Relaxed surfaces of MgSiP2 (I-42d)

Miller indices refer to the conventional cell with roughly a = 5.7 Å, c = 10.3 Å. A slab's termination, or an adsorbate's site, needn't be the most stable one. Unless it was free, the lattice is the bulk crystal's, which may come from another functional.

A (110) slab (4 Mg, 8 P and 4 Si atoms), relaxed in r2SCAN:
16
Lattice="6.507 0 0 -1.4747 6.3377 0 0 0 20.7351" pbc="T T F"
P 2.894 5.686 6.937
P 0.062 2.23 7.367
Mg 2.414 3.29 7.601
Si 6.171 0.066 7.785
P -0.426 5.372 9.174
Si -0.653 3.113 9.294
Mg 1.97 6.298 9.258
P 3.71 2.463 9.581
P 0.457 2.463 11.155
Si 2.601 3.113 11.441
Mg -1.283 6.298 11.477
P 2.827 5.372 11.561
Si 2.917 0.066 12.95
Mg 5.668 3.29 13.134
P 3.316 2.23 13.368
P -0.359 5.686 13.798

A (110) slab with CO added as an adsorbate (1 C, 4 Mg, 1 O, 8 P and 4 Si atoms), relaxed in r2SCAN with the first 8 atoms held:
18
Lattice="6.507 0 0 -1.4747 6.3377 0 0 0 20.7351" pbc="T T F"
P 2.894 5.686 5.687
P 0.062 2.23 6.117
Mg 2.414 3.29 6.351
Si 6.171 0.066 6.535
P -0.426 5.372 7.924
Si -0.653 3.113 8.044
Mg 1.97 6.298 8.008
P 3.71 2.463 8.331
P 0.453 2.459 9.907
Si 2.595 3.119 10.182
Mg -1.283 6.28 10.219
P 2.82 5.379 10.311
Si 2.913 0.08 11.697
Mg -0.74 3.191 11.999
P 3.323 2.239 12.108
P -0.356 5.675 12.538
C 0.274 2.339 13.889
O 0.639 2.16 14.939

A (110) slab with CO added as an adsorbate (1 C, 4 Mg, 1 O, 8 P and 4 Si atoms), relaxed in r2SCAN with the first 8 atoms held:
18
Lattice="6.507 0 0 -1.4747 6.3377 0 0 0 20.7351" pbc="T T F"
P 2.894 5.686 5.687
P 0.062 2.23 6.117
Mg 2.414 3.29 6.351
Si 6.171 0.066 6.535
P -0.426 5.372 7.924
Si -0.653 3.113 8.044
Mg 1.97 6.298 8.008
P 3.71 2.463 8.331
P 0.459 2.454 9.908
Si 2.602 3.12 10.189
Mg -1.287 6.284 10.226
P 2.815 5.377 10.281
Si 3.03 0.048 11.853
Mg 5.689 3.325 11.874
P 3.339 2.275 12.129
P -0.389 5.71 12.53
C 2.509 5.851 13.456
O 2.88 5.485 14.46

A (110) slab with CO added as an adsorbate (1 C, 4 Mg, 1 O, 8 P and 4 Si atoms), relaxed in r2SCAN with the first 8 atoms held:
18
Lattice="6.507 0 0 -1.4747 6.3377 0 0 0 20.7351" pbc="T T F"
P 2.894 5.686 5.687
P 0.062 2.23 6.117
Mg 2.414 3.29 6.351
Si 6.171 0.066 6.535
P -0.426 5.372 7.924
Si -0.653 3.113 8.044
Mg 1.97 6.298 8.008
P 3.71 2.463 8.331
P 0.442 2.473 9.923
Si 2.592 3.113 10.181
Mg -1.278 6.295 10.211
P 2.835 5.37 10.298
Si 2.931 0.073 11.679
Mg 5.72 3.238 12.001
P 3.333 2.229 12.097
P -0.34 5.681 12.517
O 0.037 2.405 13.841
C 0.862 1.805 14.358
